Relaxed surfaces of Dy2MnSbO7 (Imma)

Miller indices refer to the conventional cell with roughly a = 7.1 Å, b = 7.5 Å, c = 10.4 Å. A slab's termination, or an adsorbate's site, needn't be the most stable one. Unless it was free, the lattice is the bulk crystal's, which may come from another functional.

A (010) slab (8 Dy, 4 Mn, 28 O and 4 Sb atoms), relaxed in r2SCAN+U with the first 12 atoms held:
44
Lattice="7.0504 0 0 0 10.2351 0 0 0 23.2135" pbc="T T F"
O 1.462 6.402 10.125
O 5.589 6.402 10.125
O 2.063 8.95 10.125
O 4.987 8.95 10.125
Dy 0 0 10.362
Sb 3.525 0 10.362
Sb 0 5.118 10.362
Dy 3.525 5.118 10.362
O 2.063 1.285 10.599
O 4.987 1.285 10.599
O 1.462 3.833 10.599
O 5.589 3.833 10.599
O 1.958 1.036 6.377
O 5.085 1.022 6.35
Sb 3.523 10.187 6.802
Dy 7.047 9.958 6.882
O 2.112 8.794 7.069
O 4.934 8.794 7.079
O 0.001 8.313 8.449
O 7.045 1.13 8.475
O 0 4.154 8.518
O 3.529 0.797 8.553
Dy 1.724 2.627 8.606
Dy 5.326 2.632 8.619
O 3.524 3.741 8.615
Mn 1.828 7.628 8.584
Mn 5.221 7.628 8.586
O 3.524 6.854 8.672
O 7.05 1.737 12.05
Mn 1.696 2.511 12.138
Mn 5.353 2.51 12.141
Dy 1.801 7.749 12.106
Dy 5.249 7.745 12.115
O 7.05 8.858 12.109
O 0.002 5.914 12.172
O 3.521 6.248 12.25
O 3.526 9.272 12.206
O 3.525 3.197 12.273
O 1.409 3.675 13.646
O 5.638 3.675 13.654
Dy 3.522 4.84 13.841
Sb 7.049 5.068 13.923
O 1.561 6.14 14.371
O 5.484 6.15 14.353

A (010) slab with OH added as an adsorbate (8 Dy, 1 H, 4 Mn, 29 O and 4 Sb atoms, net moment 1 μB), relaxed in r2SCAN+U with the first 16 atoms held:
46
Lattice="7.0504 0 0 0 10.2351 0 0 0 23.2135" pbc="T T F"
O 5.085 1.022 6.346
O 1.958 1.036 6.373
Sb 3.523 10.187 6.798
Dy 7.047 9.958 6.878
O 2.112 8.794 7.065
O 4.934 8.794 7.075
O 0.001 8.313 8.445
O 3.529 0.797 8.549
O 7.045 1.13 8.471
O 0 4.154 8.514
Dy 1.724 2.627 8.602
Dy 5.326 2.632 8.615
O 3.524 3.741 8.611
Mn 1.828 7.628 8.58
Mn 5.221 7.628 8.582
O 3.524 6.854 8.668
O 1.449 6.416 9.997
O 5.604 6.445 10.006
O 1.979 9.081 10.122
O 5.053 9.086 10.112
Sb 7.045 5.108 10.213
Dy 3.531 5.184 10.182
Sb 3.514 0.004 10.515
Dy 7.038 0.119 10.578
O 5.53 3.939 10.58
O 2.086 1.417 10.663
O 4.942 1.377 10.747
O 1.482 3.891 10.666
O 0 1.924 12.048
O 7.031 5.982 12.018
O 3.509 6.288 12.122
Dy 1.77 7.729 12.081
Dy 5.267 7.728 12.086
Mn 1.739 2.604 12.167
Mn 5.314 2.653 12.171
O 3.523 3.351 12.226
O 7.047 8.92 12.209
O 3.527 9.185 12.224
O 2.247 1.37 13.381
O 1.396 3.896 13.535
H 1.471 0.84 13.606
O 5.614 3.837 13.67
Dy 3.494 4.965 13.757
Sb 7.02 5.24 13.801
O 1.521 6.354 14.212
O 5.472 6.372 14.166

A (010) slab with O added as an adsorbate (8 Dy, 4 Mn, 29 O and 4 Sb atoms), relaxed in r2SCAN+U with the first 16 atoms held:
45
Lattice="7.0504 0 0 0 10.2351 0 0 0 23.2135" pbc="T T F"
O 5.085 1.022 6.346
O 1.958 1.036 6.373
Sb 3.523 10.187 6.798
Dy 7.047 9.958 6.878
O 2.112 8.794 7.065
O 4.934 8.794 7.075
O 0.001 8.313 8.445
O 3.529 0.797 8.549
O 7.045 1.13 8.471
O 0 4.154 8.514
Dy 1.724 2.627 8.602
Dy 5.326 2.632 8.615
O 3.524 3.741 8.611
Mn 1.828 7.628 8.58
Mn 5.221 7.628 8.582
O 3.524 6.854 8.668
O 1.428 6.443 10.003
O 5.621 6.441 10.004
Dy 3.523 5.197 10.149
Sb 7.05 5.088 10.211
O 2.082 9.019 10.278
O 4.973 9.023 10.282
Sb 3.524 0.087 10.466
Dy 7.049 0.047 10.606
O 2.047 1.416 10.598
O 5.002 1.415 10.601
O 1.527 3.937 10.61
O 5.522 3.936 10.61
O 7.049 1.783 12.096
O 7.05 5.864 12.063
O 3.526 6.147 12.147
Mn 1.71 2.545 12.156
Mn 5.337 2.543 12.16
Dy 1.736 7.573 12.174
Dy 5.314 7.577 12.174
O 0.001 8.81 12.204
O 3.523 3.104 12.389
O 3.527 10.196 12.486
O 3.526 8.774 12.82
O 1.411 3.698 13.678
O 5.636 3.697 13.679
Dy 3.524 4.827 13.787
Sb 7.049 5.072 13.846
O 1.541 6.212 14.218
O 5.507 6.211 14.219

A (010) slab with O added as an adsorbate (8 Dy, 4 Mn, 29 O and 4 Sb atoms, net moment 4 μB), relaxed in r2SCAN+U with the first 16 atoms held:
45
Lattice="7.0504 0 0 0 10.2351 0 0 0 23.2135" pbc="T T F"
O 5.085 1.022 6.346
O 1.958 1.036 6.373
Sb 3.523 10.187 6.798
Dy 7.047 9.958 6.878
O 2.112 8.794 7.065
O 4.934 8.794 7.075
O 0.001 8.313 8.445
O 3.529 0.797 8.549
O 7.045 1.13 8.471
O 0 4.154 8.514
Dy 1.724 2.627 8.602
Dy 5.326 2.632 8.615
O 3.524 3.741 8.611
Mn 1.828 7.628 8.58
Mn 5.221 7.628 8.582
O 3.524 6.854 8.668
O 1.449 6.428 10.005
O 5.613 6.445 10.008
O 1.983 9.074 10.117
O 5.048 9.085 10.106
Sb 0.011 5.102 10.217
Dy 3.515 5.172 10.193
Sb 3.513 0.004 10.506
Dy 7.04 0.098 10.548
O 5.527 3.947 10.568
O 2.07 1.393 10.676
O 4.943 1.378 10.749
O 1.499 3.89 10.666
O 0.008 2.008 11.97
O 7.027 5.977 12.024
Mn 5.289 2.686 12.145
O 3.502 6.312 12.12
Dy 1.763 7.745 12.09
Dy 5.267 7.727 12.074
O 3.513 3.392 12.183
O 7.036 8.924 12.188
O 3.523 9.213 12.228
Mn 1.722 2.496 12.261
O 2.262 1.455 13.288
O 1.387 3.876 13.55
O 5.592 3.831 13.666
Dy 3.483 4.983 13.744
Sb 7.01 5.228 13.802
O 1.518 6.338 14.206
O 5.468 6.367 14.17

A (010) slab with O added as an adsorbate (8 Dy, 4 Mn, 29 O and 4 Sb atoms, net moment 2 μB), relaxed in r2SCAN+U with the first 16 atoms held:
45
Lattice="7.0504 0 0 0 10.2351 0 0 0 23.2135" pbc="T T F"
O 5.085 1.022 6.346
O 1.958 1.036 6.373
Sb 3.523 10.187 6.798
Dy 7.047 9.958 6.878
O 2.112 8.794 7.065
O 4.934 8.794 7.075
O 0.001 8.313 8.445
O 3.529 0.797 8.549
O 7.045 1.13 8.471
O 0 4.154 8.514
Dy 1.724 2.627 8.602
Dy 5.326 2.632 8.615
O 3.524 3.741 8.611
Mn 1.828 7.628 8.58
Mn 5.221 7.628 8.582
O 3.524 6.854 8.668
O 1.449 6.426 10.005
O 5.609 6.445 10.008
O 1.98 9.076 10.121
O 5.05 9.087 10.106
Sb 0.006 5.105 10.214
Dy 3.52 5.174 10.191
Sb 3.512 0.001 10.514
Dy 7.038 0.098 10.555
O 5.533 3.94 10.571
O 2.076 1.401 10.669
O 1.49 3.89 10.663
O 4.939 1.378 10.753
O 0.004 1.975 12.002
O 7.03 5.972 12.025
O 3.503 6.297 12.129
Dy 1.768 7.74 12.095
Dy 5.265 7.72 12.077
Mn 1.718 2.53 12.216
Mn 5.288 2.679 12.152
O 3.516 3.404 12.163
O 7.037 8.914 12.187
O 3.529 9.191 12.224
O 2.357 1.482 13.277
O 1.381 3.856 13.565
O 5.593 3.824 13.66
Dy 3.48 4.97 13.757
Sb 7.015 5.219 13.802
O 1.521 6.328 14.21
O 5.469 6.349 14.174

A (010) slab with O2H added as an adsorbate (8 Dy, 1 H, 4 Mn, 30 O and 4 Sb atoms, net moment 1 μB), relaxed in r2SCAN+U with the first 16 atoms held:
47
Lattice="7.0504 0 0 0 10.2351 0 0 0 23.2135" pbc="T T F"
O 5.085 1.022 6.346
O 1.958 1.036 6.373
Sb 3.523 10.187 6.798
Dy 7.047 9.958 6.878
O 2.112 8.794 7.065
O 4.934 8.794 7.075
O 0.001 8.313 8.445
O 3.529 0.797 8.549
O 7.045 1.13 8.471
O 0 4.154 8.514
Dy 1.724 2.627 8.602
Dy 5.326 2.632 8.615
O 3.524 3.741 8.611
Mn 1.828 7.628 8.58
Mn 5.221 7.628 8.582
O 3.524 6.854 8.668
O 1.451 6.414 9.999
O 5.597 6.448 10.012
O 1.983 9.077 10.126
O 5.052 9.081 10.113
Sb 7.042 5.118 10.206
Dy 3.533 5.173 10.199
Sb 3.521 0 10.513
Dy 7.04 0.121 10.591
O 1.471 3.882 10.648
O 5.541 3.941 10.574
O 2.093 1.399 10.7
O 4.948 1.376 10.742
O 0.011 1.937 12.035
O 7.036 5.99 12.02
Mn 1.749 2.646 12.145
O 3.527 3.406 12.135
O 3.493 6.286 12.142
Dy 1.77 7.74 12.084
Dy 5.255 7.723 12.088
Mn 5.323 2.656 12.158
O 7.035 8.903 12.195
O 3.526 9.201 12.232
O 2.344 1.439 13.419
O 1.38 3.901 13.485
O 5.619 3.831 13.662
Dy 3.488 4.911 13.763
Sb 7.003 5.246 13.799
O 5.456 6.364 14.176
O 1.507 6.318 14.261
O 3.117 2.092 14.452
H 2.598 1.827 15.223

A (010) slab with O2H added as an adsorbate (8 Dy, 1 H, 4 Mn, 30 O and 4 Sb atoms, net moment 1 μB), relaxed in r2SCAN+U with the first 16 atoms held:
47
Lattice="7.0504 0 0 0 10.2351 0 0 0 23.2135" pbc="T T F"
O 5.085 1.022 6.346
O 1.958 1.036 6.373
Sb 3.523 10.187 6.798
Dy 7.047 9.958 6.878
O 2.112 8.794 7.065
O 4.934 8.794 7.075
O 0.001 8.313 8.445
O 3.529 0.797 8.549
O 7.045 1.13 8.471
O 0 4.154 8.514
Dy 1.724 2.627 8.602
Dy 5.326 2.632 8.615
O 3.524 3.741 8.611
Mn 1.828 7.628 8.58
Mn 5.221 7.628 8.582
O 3.524 6.854 8.668
O 1.448 6.424 10.002
O 5.608 6.451 10.009
O 1.978 9.073 10.127
O 5.059 9.082 10.116
Sb 7.047 5.107 10.214
Dy 3.529 5.188 10.178
Sb 3.514 -0.001 10.512
Dy 7.039 0.113 10.559
O 5.522 3.946 10.58
O 2.087 1.407 10.666
O 4.937 1.374 10.738
O 1.49 3.899 10.661
O 7.039 1.927 12
O 7.037 5.984 12.022
O 3.518 6.286 12.126
Dy 1.779 7.725 12.101
Dy 5.276 7.728 12.099
Mn 1.717 2.592 12.181
Mn 5.307 2.646 12.165
O 3.535 9.181 12.223
O 3.514 3.313 12.259
O 0.009 8.956 12.254
O 2.222 1.301 13.383
H 0.728 0.165 13.614
O 1.39 3.869 13.556
O 5.613 3.836 13.657
Dy 3.496 4.954 13.763
Sb 7.022 5.229 13.804
O 1.22 0.765 14.215
O 1.53 6.341 14.198
O 5.478 6.367 14.167

A (010) slab with O2H added as an adsorbate (8 Dy, 1 H, 4 Mn, 30 O and 4 Sb atoms, net moment 1 μB), relaxed in r2SCAN+U with the first 16 atoms held:
47
Lattice="7.0504 0 0 0 10.2351 0 0 0 23.2135" pbc="T T F"
O 5.085 1.022 6.346
O 1.958 1.036 6.373
Sb 3.523 10.187 6.798
Dy 7.047 9.958 6.878
O 2.112 8.794 7.065
O 4.934 8.794 7.075
O 0.001 8.313 8.445
O 3.529 0.797 8.549
O 7.045 1.13 8.471
O 0 4.154 8.514
Dy 1.724 2.627 8.602
Dy 5.326 2.632 8.615
O 3.524 3.741 8.611
Mn 1.828 7.628 8.58
Mn 5.221 7.628 8.582
O 3.524 6.854 8.668
O 1.449 6.445 10.007
O 5.605 6.415 9.998
O 2.005 9.077 10.114
O 5.054 9.077 10.145
Sb 0.009 5.105 10.212
Dy 3.521 5.171 10.197
Sb 3.524 0.012 10.482
Dy 0.001 0.156 10.617
O 1.517 3.935 10.584
O 2.097 1.379 10.733
O 4.946 1.415 10.697
O 5.575 3.887 10.655
O 0.012 5.992 12.017
O 7.044 1.941 12.08
O 3.551 6.32 12.12
Dy 1.77 7.709 12.059
Dy 5.295 7.738 12.101
Mn 1.753 2.642 12.208
Mn 5.29 2.633 12.182
O 3.541 3.424 12.185
O 0.019 8.915 12.189
O 3.506 9.25 12.263
H 3.358 0.253 13.251
O 4.805 1.411 13.476
O 5.648 3.923 13.547
O 3.403 1.185 13.627
O 1.445 3.867 13.676
Dy 3.556 4.996 13.761
Sb 0.034 5.258 13.806
O 1.58 6.401 14.149
O 5.535 6.387 14.202

A (010) slab (8 Dy, 4 Mn, 28 O and 4 Sb atoms), relaxed in r2SCAN+U with the first 16 atoms held:
44
Lattice="7.0504 0 0 0 10.2351 0 0 0 23.2135" pbc="T T F"
O 5.085 1.022 6.346
O 1.958 1.036 6.373
Sb 3.523 10.187 6.798
Dy 7.047 9.958 6.878
O 2.112 8.794 7.065
O 4.934 8.794 7.075
O 0.001 8.313 8.445
O 3.529 0.797 8.549
O 7.045 1.13 8.471
O 0 4.154 8.514
Dy 1.724 2.627 8.602
Dy 5.326 2.632 8.615
O 3.524 3.741 8.611
Mn 1.828 7.628 8.58
Mn 5.221 7.628 8.582
O 3.524 6.854 8.668
O 1.437 6.444 10.007
O 5.612 6.443 10.008
Dy 3.523 5.211 10.143
O 2 9.059 10.121
O 5.051 9.058 10.124
Sb 0 5.1 10.216
Sb 3.526 10.224 10.509
Dy -0.001 0.101 10.589
O 1.527 3.93 10.602
O 5.523 3.929 10.602
O 2.093 1.361 10.734
O 4.958 1.361 10.737
O -0.001 5.937 12.036
O 0.001 1.86 12.113
O 3.525 6.241 12.121
Dy 1.778 7.702 12.095
Dy 5.273 7.702 12.096
Mn 1.714 2.607 12.194
Mn 5.337 2.607 12.197
O 0 8.875 12.19
O 3.525 9.212 12.254
O 3.526 3.168 12.439
O 1.409 3.816 13.681
O 5.642 3.817 13.683
Dy 3.525 4.94 13.78
Sb 0 5.207 13.83
O 1.553 6.345 14.186
O 5.498 6.345 14.186
